Relaxed crystal structures

Ta3NbS6 (P6322), relaxed in r2SCAN:
{"group": "P6_322", "cell": {"a": 5.774, "c": 12.749}, "sites": [["Ta", "2a", 0, 0, 0], ["Ta", "4f", "1/3", "2/3", 0.5015], ["Nb", "2c", "1/3", "2/3", 0.25], ["S", "12i", 0.0002, 0.3318, 0.8772]]}

MnPd5S (P4/mmm), relaxed in r2SCAN:
{"group": "P4/mmm", "cell": {"a": 3.936, "c": 6.856}, "sites": [["Mn", "1a", 0, 0, 0], ["Pd", "1c", 0.5, 0.5, 0], ["Pd", "4i", 0, 0.5, 0.2867], ["S", "1d", 0.5, 0.5, 0.5]]}

NaGd2Se3 (Immm), relaxed in r2SCAN:
{"group": "Immm", "cell": {"a": 4.128, "b": 5.836, "c": 12.512}, "sites": [["Na", "2a", 0, 0, 0], ["Gd", "4i", 0, 0, 0.3361], ["Se", "2d", 0.5, 0, 0.5], ["Se", "4j", 0.5, 0, 0.1707]]}

NaGd2Se3 (C2/m), relaxed in r2SCAN:
{"group": "C2/m", "cell": {"a": 7.168, "b": 12.389, "c": 7.214, "beta": 109.32}, "sites": [["Na", "4g", 0, 0.1656, 0], ["Gd", "2b", 0, 0.5, 0], ["Gd", "2c", 0, 0, 0.5], ["Gd", "4h", 0, 0.3299, 0.5], ["Se", "4i", 0.2567, 0, 0.2568], ["Se", "8j", 0.2489, 0.3351, 0.2517]]}
